Relaxed structures from a DFT study of CCCHCC adsorbed on Ru(10-11)

They can include metastable forms and reference structures, such as a clean host or a free molecule. Learned potentials proposed many of the starting structures, and made any amorphous part.

A slab (C5HRu56), relaxed in rev-vdW-DF2 with the first 28 atoms held:
62
Lattice="9.7555 0 0 -4.8777 9.4871 0 0 0 22.5" pbc="T T F"
Ru 3.493 0 6
Ru 8.371 1.355 6
Ru 3.493 2.711 6
Ru -1.385 4.066 6
Ru 3.493 5.421 6
Ru -1.385 6.777 6
Ru 3.493 8.132 6
Ru 0.866 0 6.343
Ru 5.743 1.355 6.343
Ru 0.866 2.711 6.343
Ru 5.744 4.066 6.343
Ru 0.866 5.421 6.343
Ru 5.744 6.777 6.343
Ru 0.866 8.132 6.343
Ru 7.241 0 8.058
Ru 2.363 1.355 8.058
Ru 7.241 2.711 8.058
Ru 2.363 4.066 8.058
Ru -2.515 5.421 8.058
Ru 2.363 6.777 8.058
Ru -2.515 8.132 8.058
Ru 4.614 0 8.401
Ru -0.264 1.355 8.401
Ru 4.614 2.711 8.401
Ru -0.264 4.066 8.401
Ru 4.614 5.421 8.401
Ru -0.264 6.777 8.401
Ru 4.614 8.132 8.401
Ru 1.234 0.002 10.124
Ru 6.095 1.36 10.135
Ru 1.238 2.696 10.13
Ru 1.249 5.454 10.139
Ru 6.093 6.783 10.138
Ru 6.098 4.067 10.172
Ru 1.216 8.136 10.157
Ru 8.33 2.71 10.448
Ru 8.342 0.009 10.491
Ru 3.496 1.359 10.483
Ru 3.468 4.077 10.463
Ru -1.412 5.434 10.466
Ru 3.503 6.798 10.474
Ru -1.412 8.144 10.489
Ru 0.131 4.091 12.079
Ru 0.094 6.791 12.143
Ru 4.993 8.14 12.139
Ru 5.036 0.02 12.153
Ru 0.083 1.332 12.169
Ru 5.005 2.736 12.221
Ru 5.027 5.387 12.23
Ru -2.553 6.778 12.423
Ru 2.332 8.124 12.431
Ru -2.541 9.452 12.411
Ru 7.238 1.384 12.529
Ru 2.362 2.622 12.488
Ru 7.282 4.076 12.501
Ru 2.325 5.52 12.496
C -0.964 2.701 13.423
C 3.803 4.103 13.395
C 0.282 3.131 13.858
C 2.541 4.106 13.986
C 1.573 3.136 14.494
H 1.806 2.487 15.345

A slab (C5HRu56), relaxed in rev-vdW-DF2 with the first 28 atoms held:
62
Lattice="9.7555 0 0 -4.8777 9.4871 0 0 0 22.5" pbc="T T F"
Ru 3.493 0 6
Ru 8.371 1.355 6
Ru 3.493 2.711 6
Ru -1.385 4.066 6
Ru 3.493 5.421 6
Ru -1.385 6.777 6
Ru 3.493 8.132 6
Ru 0.866 0 6.343
Ru 5.743 1.355 6.343
Ru 0.866 2.711 6.343
Ru 5.744 4.066 6.343
Ru 0.866 5.421 6.343
Ru 5.744 6.777 6.343
Ru 0.866 8.132 6.343
Ru 7.241 0 8.058
Ru 2.363 1.355 8.058
Ru 7.241 2.711 8.058
Ru 2.363 4.066 8.058
Ru -2.515 5.421 8.058
Ru 2.363 6.777 8.058
Ru -2.515 8.132 8.058
Ru 4.614 0 8.401
Ru -0.264 1.355 8.401
Ru 4.614 2.711 8.401
Ru -0.264 4.066 8.401
Ru 4.614 5.421 8.401
Ru -0.264 6.777 8.401
Ru 4.614 8.132 8.401
Ru 6.086 1.365 10.145
Ru 1.232 2.722 10.138
Ru 6.087 4.071 10.099
Ru 1.237 5.437 10.149
Ru 1.212 8.14 10.134
Ru 6.102 6.775 10.153
Ru -3.638 9.466 10.169
Ru 3.483 4.083 10.447
Ru 8.358 0.016 10.481
Ru 3.452 1.351 10.48
Ru 8.338 2.726 10.481
Ru -1.407 5.413 10.483
Ru 3.465 6.788 10.48
Ru -1.399 8.106 10.488
Ru 4.986 0.009 12.143
Ru 0.095 1.36 12.142
Ru 5.019 2.735 12.126
Ru 5.037 5.4 12.123
Ru 0.196 4.1 12.191
Ru 0.123 6.784 12.221
Ru 4.984 8.1 12.153
Ru 7.19 1.341 12.409
Ru 2.428 5.47 12.43
Ru 2.327 8.143 12.417
Ru 2.412 2.717 12.474
Ru 7.231 3.999 12.537
Ru -2.526 6.843 12.516
Ru -2.535 9.472 12.558
C -1.183 5.594 13.402
C 1.479 1.339 13.786
C -1.035 4.298 13.919
C 0.581 2.346 13.952
C 0.17 3.646 14.386
H 0.827 4.197 15.071

A slab (C5HRu56), relaxed in rev-vdW-DF2 with the first 28 atoms held:
62
Lattice="9.7555 0 0 -4.8777 9.4871 0 0 0 22.5" pbc="T T F"
Ru 3.493 0 6
Ru 8.371 1.355 6
Ru 3.493 2.711 6
Ru -1.385 4.066 6
Ru 3.493 5.421 6
Ru -1.385 6.777 6
Ru 3.493 8.132 6
Ru 0.866 0 6.343
Ru 5.743 1.355 6.343
Ru 0.866 2.711 6.343
Ru 5.744 4.066 6.343
Ru 0.866 5.421 6.343
Ru 5.744 6.777 6.343
Ru 0.866 8.132 6.343
Ru 7.241 0 8.058
Ru 2.363 1.355 8.058
Ru 7.241 2.711 8.058
Ru 2.363 4.066 8.058
Ru -2.515 5.421 8.058
Ru 2.363 6.777 8.058
Ru -2.515 8.132 8.058
Ru 4.614 0 8.401
Ru -0.264 1.355 8.401
Ru 4.614 2.711 8.401
Ru -0.264 4.066 8.401
Ru 4.614 5.421 8.401
Ru -0.264 6.777 8.401
Ru 4.614 8.132 8.401
Ru 1.242 0.034 10.137
Ru 6.118 4.043 10.135
Ru 1.206 5.427 10.097
Ru 6.106 6.782 10.124
Ru 1.208 8.135 10.099
Ru 6.1 1.364 10.153
Ru 1.219 2.711 10.155
Ru 8.347 0.007 10.47
Ru 3.473 1.392 10.514
Ru 8.349 2.68 10.516
Ru 3.469 4.066 10.471
Ru -1.416 5.422 10.464
Ru 3.462 6.78 10.462
Ru -1.417 8.142 10.464
Ru 5.007 0.001 12.128
Ru 0.125 4.074 12.126
Ru 0.084 6.779 12.12
Ru 0.14 1.34 12.238
Ru 5.016 2.74 12.244
Ru 5.04 5.444 12.165
Ru 5.044 8.123 12.168
Ru 2.39 0.002 12.435
Ru 7.265 4.075 12.432
Ru -2.508 6.782 12.43
Ru 7.247 1.365 12.533
Ru 2.369 2.712 12.531
Ru 2.282 5.453 12.466
Ru 2.283 8.106 12.467
C 3.734 4.189 13.434
C 3.725 9.373 13.429
C 3.909 5.529 13.849
C 3.909 8.035 13.85
C 3.379 6.783 14.369
H 2.736 6.782 15.258

A slab (C5HRu56), relaxed in rev-vdW-DF2 with the first 28 atoms held:
62
Lattice="9.7555 0 0 -4.8777 9.4871 0 0 0 22.5" pbc="T T F"
Ru 3.493 0 6
Ru 8.371 1.355 6
Ru 3.493 2.711 6
Ru -1.385 4.066 6
Ru 3.493 5.421 6
Ru -1.385 6.777 6
Ru 3.493 8.132 6
Ru 0.866 0 6.343
Ru 5.743 1.355 6.343
Ru 0.866 2.711 6.343
Ru 5.744 4.066 6.343
Ru 0.866 5.421 6.343
Ru 5.744 6.777 6.343
Ru 0.866 8.132 6.343
Ru 7.241 0 8.058
Ru 2.363 1.355 8.058
Ru 7.241 2.711 8.058
Ru 2.363 4.066 8.058
Ru -2.515 5.421 8.058
Ru 2.363 6.777 8.058
Ru -2.515 8.132 8.058
Ru 4.614 0 8.401
Ru -0.264 1.355 8.401
Ru 4.614 2.711 8.401
Ru -0.264 4.066 8.401
Ru 4.614 5.421 8.401
Ru -0.264 6.777 8.401
Ru 4.614 8.132 8.401
Ru 6.081 6.787 10.084
Ru 1.23 8.136 10.127
Ru -3.673 9.485 10.085
Ru 6.107 1.374 10.164
Ru 1.22 2.718 10.154
Ru 6.096 4.069 10.156
Ru 1.227 5.413 10.162
Ru 8.345 0.013 10.463
Ru 3.46 1.366 10.47
Ru -1.406 2.745 10.518
Ru 3.469 4.037 10.52
Ru -1.419 5.418 10.473
Ru 3.467 6.773 10.463
Ru -1.42 8.134 10.464
Ru 0.135 1.357 12.132
Ru 5.008 5.426 12.13
Ru 5 8.133 12.119
Ru 5.018 2.688 12.248
Ru 0.172 6.799 12.163
Ru 0.175 9.476 12.165
Ru 0.14 4.098 12.254
Ru 7.281 1.361 12.444
Ru 2.402 5.426 12.442
Ru 2.402 8.137 12.418
Ru 2.366 2.718 12.531
Ru 7.244 4.067 12.529
Ru -2.586 6.797 12.466
Ru -2.583 9.478 12.463
C 3.792 1.241 13.435
C -1.077 5.532 13.436
C -1.105 6.877 13.862
C -1.106 9.382 13.861
C -0.489 8.13 14.267
H 0.312 8.13 15.018
